Relaxed structures from a DFT study of SiMe3(OMe) adsorbed on bare Mo(110)

They can include metastable forms and reference structures, such as a clean host or a free molecule. Learned potentials proposed many of the starting structures, and made any amorphous part.

A slab (C4H12Mo64OSi), relaxed in r2SCAN+rVV10 with the first 32 atoms held:
82
Lattice="10.8912 0 0 -3.6304 10.2683 0 0 0 28" pbc="T T F"
Mo 0.908 1.284 5
Mo 3.63 1.284 5
Mo 6.353 1.284 5
Mo 9.076 1.284 5
Mo 0 3.851 5
Mo 2.723 3.851 5
Mo 5.446 3.851 5
Mo 8.168 3.851 5
Mo -0.908 6.418 5
Mo 1.815 6.418 5
Mo 4.538 6.418 5
Mo 7.261 6.418 5
Mo -1.815 8.985 5
Mo 0.908 8.985 5
Mo 3.63 8.985 5
Mo 6.353 8.985 5
Mo 0 0 7.223
Mo 2.723 0 7.223
Mo 5.446 0 7.223
Mo 8.168 0 7.223
Mo -0.908 2.567 7.223
Mo 1.815 2.567 7.223
Mo 4.538 2.567 7.223
Mo 7.261 2.567 7.223
Mo -1.815 5.134 7.223
Mo 0.908 5.134 7.223
Mo 3.63 5.134 7.223
Mo 6.353 5.134 7.223
Mo -2.723 7.701 7.223
Mo 0 7.701 7.223
Mo 2.723 7.701 7.223
Mo 5.446 7.701 7.223
Mo -0.002 3.851 9.449
Mo -0.905 6.416 9.447
Mo 0.905 8.985 9.45
Mo 0.911 1.284 9.458
Mo 3.635 1.285 9.454
Mo 6.355 1.282 9.45
Mo 9.079 1.284 9.454
Mo 2.723 3.854 9.456
Mo 5.433 3.864 9.465
Mo 8.161 3.854 9.451
Mo 1.83 6.407 9.461
Mo 4.544 6.41 9.459
Mo 7.261 6.415 9.454
Mo -1.819 8.98 9.457
Mo 3.627 8.985 9.451
Mo 6.35 8.985 9.456
Mo 8.169 0.008 11.597
Mo 10.888 0.001 11.597
Mo 1.804 2.533 11.566
Mo 4.526 2.546 11.57
Mo 7.265 2.55 11.571
Mo 9.978 2.56 11.59
Mo -1.804 5.135 11.569
Mo 0.888 5.137 11.578
Mo 6.367 5.142 11.629
Mo -2.708 7.711 11.583
Mo -0.001 7.712 11.586
Mo 2.728 7.723 11.563
Mo 5.451 7.735 11.564
Mo -0.902 10.259 11.6
Mo 1.815 10.267 11.591
Mo 3.626 5.119 11.692
H 6.475 6.002 13.774
H 1.337 5.58 13.874
H 6.224 4.212 14.005
O 3.365 5.146 14.002
H 1.75 3.89 14.369
C 2.021 4.944 14.465
C 6.187 5.201 14.488
H 4.444 7.947 14.84
H 6.974 5.209 15.247
Si 4.511 5.514 15.212
H 1.911 5.262 15.506
C 4.273 7.288 15.697
H 3.262 7.483 16.065
H 4.213 3.301 16.264
H 4.975 7.573 16.485
C 4.239 4.332 16.626
H 3.324 4.517 17.191
H 5.075 4.413 17.325

A slab (C4H12Mo64OSi), relaxed in r2SCAN+rVV10 with the first 32 atoms held:
82
Lattice="10.8912 0 0 -3.6304 10.2683 0 0 0 28" pbc="T T F"
Mo 0.908 1.284 5
Mo 3.63 1.284 5
Mo 6.353 1.284 5
Mo 9.076 1.284 5
Mo 0 3.851 5
Mo 2.723 3.851 5
Mo 5.446 3.851 5
Mo 8.168 3.851 5
Mo -0.908 6.418 5
Mo 1.815 6.418 5
Mo 4.538 6.418 5
Mo 7.261 6.418 5
Mo -1.815 8.985 5
Mo 0.908 8.985 5
Mo 3.63 8.985 5
Mo 6.353 8.985 5
Mo 0 0 7.223
Mo 2.723 0 7.223
Mo 5.446 0 7.223
Mo 8.168 0 7.223
Mo -0.908 2.567 7.223
Mo 1.815 2.567 7.223
Mo 4.538 2.567 7.223
Mo 7.261 2.567 7.223
Mo -1.815 5.134 7.223
Mo 0.908 5.134 7.223
Mo 3.63 5.134 7.223
Mo 6.353 5.134 7.223
Mo -2.723 7.701 7.223
Mo 0 7.701 7.223
Mo 2.723 7.701 7.223
Mo 5.446 7.701 7.223
Mo 9.078 1.282 9.444
Mo 0 3.85 9.444
Mo 1.814 6.419 9.445
Mo 3.63 8.985 9.443
Mo 0.906 1.285 9.455
Mo 3.631 1.285 9.454
Mo 6.347 1.287 9.455
Mo 2.728 3.846 9.457
Mo 5.447 3.853 9.46
Mo 8.155 3.859 9.461
Mo -0.905 6.417 9.453
Mo 4.551 6.408 9.461
Mo 7.258 6.412 9.455
Mo -1.816 8.984 9.461
Mo 0.91 8.983 9.455
Mo 6.352 8.987 9.452
Mo 8.167 0.001 11.59
Mo 10.886 0.006 11.589
Mo -0.906 2.567 11.594
Mo 1.794 2.566 11.575
Mo 4.532 2.561 11.64
Mo 7.288 2.556 11.554
Mo -1.803 5.139 11.566
Mo 0.908 5.132 11.591
Mo 3.609 5.155 11.556
Mo -2.712 7.71 11.581
Mo 0.007 7.697 11.591
Mo 2.722 7.702 11.595
Mo 5.444 7.719 11.561
Mo 1.823 10.246 11.571
Mo -0.916 10.258 11.586
Mo 6.356 5.136 11.715
H 5.397 2.131 13.723
H 3.888 3.188 13.788
O 6.315 5.2 14.039
H 7.926 6.495 14.217
C 4.739 2.762 14.359
H 6.316 7.245 14.43
C 6.928 6.364 14.644
H 4.295 2.078 15.089
Si 5.712 4.103 15.198
H 7.822 2.858 15.341
H 3.792 5.545 15.715
H 7.018 6.236 15.725
C 7.176 3.361 16.067
C 4.558 5.042 16.314
H 7.782 4.101 16.595
H 6.85 2.616 16.797
H 5.05 5.793 16.933
H 4.046 4.346 16.983

A slab (C4H12Mo64OSi), relaxed in r2SCAN+rVV10 with the first 32 atoms held:
82
Lattice="10.8912 0 0 -3.6304 10.2683 0 0 0 28" pbc="T T F"
Mo 0.908 1.284 5
Mo 3.63 1.284 5
Mo 6.353 1.284 5
Mo 9.076 1.284 5
Mo 0 3.851 5
Mo 2.723 3.851 5
Mo 5.446 3.851 5
Mo 8.168 3.851 5
Mo -0.908 6.418 5
Mo 1.815 6.418 5
Mo 4.538 6.418 5
Mo 7.261 6.418 5
Mo -1.815 8.985 5
Mo 0.908 8.985 5
Mo 3.63 8.985 5
Mo 6.353 8.985 5
Mo 0 0 7.223
Mo 2.723 0 7.223
Mo 5.446 0 7.223
Mo 8.168 0 7.223
Mo -0.908 2.567 7.223
Mo 1.815 2.567 7.223
Mo 4.538 2.567 7.223
Mo 7.261 2.567 7.223
Mo -1.815 5.134 7.223
Mo 0.908 5.134 7.223
Mo 3.63 5.134 7.223
Mo 6.353 5.134 7.223
Mo -2.723 7.701 7.223
Mo 0 7.701 7.223
Mo 2.723 7.701 7.223
Mo 5.446 7.701 7.223
Mo 9.079 1.282 9.45
Mo -0.003 3.852 9.447
Mo -0.906 6.417 9.449
Mo 0.911 1.287 9.457
Mo 3.634 1.283 9.456
Mo 6.357 1.282 9.451
Mo 2.722 3.853 9.454
Mo 5.44 3.857 9.458
Mo 8.153 3.86 9.461
Mo 1.822 6.414 9.451
Mo 4.551 6.404 9.466
Mo 7.26 6.414 9.456
Mo -1.818 8.984 9.458
Mo 0.904 8.983 9.454
Mo 3.628 8.986 9.45
Mo 6.349 8.983 9.454
Mo 8.169 0 11.591
Mo 10.886 0.008 11.6
Mo 4.533 2.531 11.563
Mo 7.256 2.544 11.563
Mo 1.8 2.557 11.583
Mo 9.985 2.556 11.585
Mo -1.795 5.13 11.579
Mo 0.897 5.133 11.569
Mo 3.616 5.126 11.629
Mo -2.712 7.735 11.566
Mo 0.005 7.708 11.59
Mo 2.719 7.717 11.572
Mo 5.458 7.721 11.571
Mo -0.904 10.266 11.597
Mo 1.815 10.259 11.597
Mo 6.358 5.148 11.692
H 3.517 4.247 13.774
H 8.651 4.677 13.869
O 6.623 5.113 14.001
H 3.767 6.035 14.015
H 8.239 6.37 14.358
C 3.804 5.043 14.493
C 7.968 5.317 14.46
H 5.555 2.296 14.816
Si 5.483 4.726 15.21
H 3.019 5.03 15.254
H 8.082 5.003 15.501
C 5.73 2.949 15.677
H 6.744 2.755 16.035
H 5.777 6.929 16.285
H 5.035 2.654 16.469
C 5.756 5.894 16.636
H 6.672 5.705 17.197
H 4.921 5.802 17.336

A slab (C4H12Mo64OSi), relaxed in r2SCAN+rVV10 with the first 32 atoms held:
82
Lattice="10.8912 0 0 -3.6304 10.2683 0 0 0 28" pbc="T T F"
Mo 0.908 1.284 5
Mo 3.63 1.284 5
Mo 6.353 1.284 5
Mo 9.076 1.284 5
Mo 0 3.851 5
Mo 2.723 3.851 5
Mo 5.446 3.851 5
Mo 8.168 3.851 5
Mo -0.908 6.418 5
Mo 1.815 6.418 5
Mo 4.538 6.418 5
Mo 7.261 6.418 5
Mo -1.815 8.985 5
Mo 0.908 8.985 5
Mo 3.63 8.985 5
Mo 6.353 8.985 5
Mo 0 0 7.223
Mo 2.723 0 7.223
Mo 5.446 0 7.223
Mo 8.168 0 7.223
Mo -0.908 2.567 7.223
Mo 1.815 2.567 7.223
Mo 4.538 2.567 7.223
Mo 7.261 2.567 7.223
Mo -1.815 5.134 7.223
Mo 0.908 5.134 7.223
Mo 3.63 5.134 7.223
Mo 6.353 5.134 7.223
Mo -2.723 7.701 7.223
Mo 0 7.701 7.223
Mo 2.723 7.701 7.223
Mo 5.446 7.701 7.223
Mo 6.353 1.284 9.446
Mo 8.165 3.853 9.444
Mo -0.908 6.418 9.446
Mo 0.91 8.983 9.445
Mo 0.908 1.283 9.46
Mo 3.624 1.288 9.457
Mo 9.083 1.279 9.458
Mo 0.006 3.846 9.458
Mo 2.721 3.847 9.458
Mo 5.446 3.85 9.455
Mo 1.814 6.418 9.456
Mo 4.538 6.418 9.461
Mo 7.261 6.417 9.455
Mo -1.822 8.989 9.457
Mo 3.63 8.986 9.456
Mo 6.356 8.987 9.458
Mo 5.445 0 11.592
Mo 4.556 2.569 11.576
Mo 7.257 2.567 11.589
Mo 9.96 2.584 11.554
Mo -1.817 5.137 11.589
Mo 3.638 5.145 11.586
Mo 6.357 5.131 11.591
Mo 0.904 5.155 11.572
Mo 0 7.701 11.592
Mo 2.72 7.703 11.591
Mo 5.438 7.69 11.587
Mo 8.172 7.683 11.576
Mo -0.885 10.252 11.557
Mo 4.517 10.265 11.573
Mo 1.827 2.573 11.651
Mo 7.259 10.255 11.651
H 10.191 0.577 13.794
H 1.037 3.04 13.791
H 2.484 1.94 13.942
H -2.815 9.842 13.948
C 0.003 0.082 14.501
C 1.737 2.539 14.497
H -1.062 3.625 14.869
H 2.274 3.333 15.018
H 6.69 9.582 15.023
H 8.78 2.202 15.05
Si 0.737 1.407 15.609
C 9.409 2.916 15.595
O -0.467 2.258 16.337
H 8.78 3.472 16.291
H 2.61 0.103 16.526
C 1.784 0.679 16.95
H 1.198 0.013 17.585
H 2.207 1.462 17.581

A slab (C4H12Mo64OSi), relaxed in rev-vdW-DF2 with the first 32 atoms held:
82
Lattice="10.9054 0 0 -3.6351 10.2817 0 0 0 28.0364" pbc="T T F"
Mo 0.909 1.286 5.007
Mo 3.635 1.286 5.007
Mo 6.361 1.286 5.007
Mo 9.088 1.286 5.007
Mo 0 3.856 5.007
Mo 2.727 3.856 5.007
Mo 5.453 3.856 5.007
Mo 8.179 3.856 5.007
Mo -0.909 6.426 5.007
Mo 1.817 6.426 5.007
Mo 4.544 6.426 5.007
Mo 7.27 6.426 5.007
Mo -1.817 8.997 5.007
Mo 0.909 8.997 5.007
Mo 3.635 8.997 5.007
Mo 6.361 8.997 5.007
Mo 0 0 7.232
Mo 2.727 0 7.232
Mo 5.453 0 7.232
Mo 8.179 0 7.232
Mo -0.909 2.57 7.232
Mo 1.817 2.57 7.232
Mo 4.544 2.57 7.232
Mo 7.27 2.57 7.232
Mo -1.817 5.141 7.232
Mo 0.909 5.141 7.232
Mo 3.635 5.141 7.232
Mo 6.361 5.141 7.232
Mo -2.727 7.711 7.232
Mo 0 7.711 7.232
Mo 2.727 7.711 7.232
Mo 5.453 7.711 7.232
Mo 0.913 1.289 9.466
Mo 3.639 1.285 9.465
Mo 6.365 1.283 9.462
Mo 9.091 1.284 9.46
Mo -0.003 3.856 9.457
Mo 2.726 3.858 9.465
Mo 5.449 3.862 9.47
Mo 8.163 3.866 9.473
Mo -0.906 6.427 9.459
Mo 1.824 6.424 9.46
Mo 4.557 6.412 9.478
Mo 7.268 6.422 9.468
Mo -1.821 8.995 9.467
Mo 0.905 8.996 9.464
Mo 3.634 8.998 9.461
Mo 6.357 8.996 9.465
Mo 2.73 -0.001 11.608
Mo 8.18 0 11.605
Mo 10.9 0.008 11.612
Mo 4.539 2.538 11.58
Mo 7.264 2.549 11.576
Mo -0.906 2.559 11.598
Mo 1.805 2.562 11.598
Mo -1.799 5.139 11.586
Mo 0.9 5.14 11.582
Mo 3.623 5.132 11.632
Mo -2.715 7.743 11.582
Mo 0.004 7.717 11.602
Mo 2.722 7.728 11.584
Mo 5.464 7.73 11.587
Mo 1.818 10.274 11.61
Mo 6.363 5.156 11.713
H 3.489 4.311 13.815
H 8.668 4.678 13.892
O 6.632 5.123 14.038
H 3.75 6.097 14.113
H 8.263 6.379 14.401
C 7.985 5.318 14.497
C 3.792 5.087 14.562
H 5.53 2.295 14.823
Si 5.481 4.733 15.259
H 3.014 5.046 15.342
H 8.102 4.993 15.543
C 5.712 2.936 15.701
H 6.731 2.727 16.061
H 5.816 6.93 16.372
H 5.007 2.636 16.493
C 5.783 5.881 16.708
H 6.707 5.668 17.263
H 4.946 5.788 17.418

A slab (C4H12Mo64OSi), relaxed in vdW-DF2 with the first 32 atoms held:
82
Lattice="11.1831 0 0 -3.7277 10.5435 0 0 0 28.7504" pbc="T T F"
Mo 0.932 1.318 5.134
Mo 3.727 1.318 5.134
Mo 6.523 1.318 5.134
Mo 9.319 1.318 5.134
Mo 0 3.954 5.134
Mo 2.796 3.954 5.134
Mo 5.592 3.954 5.134
Mo 8.387 3.954 5.134
Mo -0.932 6.59 5.134
Mo 1.864 6.59 5.134
Mo 4.66 6.59 5.134
Mo 7.456 6.59 5.134
Mo -1.864 9.226 5.134
Mo 0.932 9.226 5.134
Mo 3.727 9.226 5.134
Mo 6.523 9.226 5.134
Mo 0 0 7.417
Mo 2.796 0 7.417
Mo 5.592 0 7.417
Mo 8.387 0 7.417
Mo -0.932 2.636 7.417
Mo 1.864 2.636 7.417
Mo 4.66 2.636 7.417
Mo 7.456 2.636 7.417
Mo -1.864 5.272 7.417
Mo 0.932 5.272 7.417
Mo 3.727 5.272 7.417
Mo 6.523 5.272 7.417
Mo -2.796 7.907 7.417
Mo 0 7.907 7.417
Mo 2.796 7.907 7.417
Mo 5.592 7.907 7.417
Mo 0.935 1.319 9.71
Mo 3.732 1.32 9.71
Mo 6.526 1.316 9.709
Mo 9.322 1.317 9.706
Mo 0.001 3.952 9.702
Mo 2.795 3.954 9.707
Mo 5.594 3.96 9.716
Mo 8.371 3.965 9.719
Mo -0.93 6.591 9.705
Mo 1.865 6.591 9.703
Mo 4.675 6.577 9.72
Mo 7.449 6.585 9.717
Mo -1.867 9.223 9.711
Mo 0.929 9.226 9.71
Mo 3.726 9.226 9.707
Mo 6.52 9.227 9.709
Mo 2.799 0 11.904
Mo 8.388 -0.001 11.901
Mo 11.179 0.007 11.905
Mo -0.926 2.626 11.894
Mo 1.855 2.632 11.896
Mo 4.654 2.613 11.887
Mo 7.449 2.619 11.876
Mo -1.845 5.275 11.869
Mo 0.93 5.272 11.884
Mo 3.722 5.263 11.887
Mo -2.787 7.935 11.883
Mo 0.005 7.913 11.898
Mo 2.792 7.919 11.887
Mo 5.601 7.92 11.887
Mo 1.864 10.539 11.904
Mo 6.514 5.283 12.029
H 8.817 4.946 14.372
H 3.532 4.811 14.486
O 6.764 5.266 14.623
H 8.374 6.551 15.033
C 8.151 5.484 15.055
H 3.878 6.438 15.114
H 5.44 2.425 15.202
C 3.917 5.371 15.347
Si 5.638 4.826 15.858
C 5.742 2.962 16.106
H 8.32 5.087 16.057
H 3.221 5.181 16.173
H 6.76 2.646 16.352
H 5.085 2.642 16.922
H 6.202 6.823 17.261
C 6.087 5.751 17.446
H 7 5.39 17.924
H 5.272 5.629 18.167
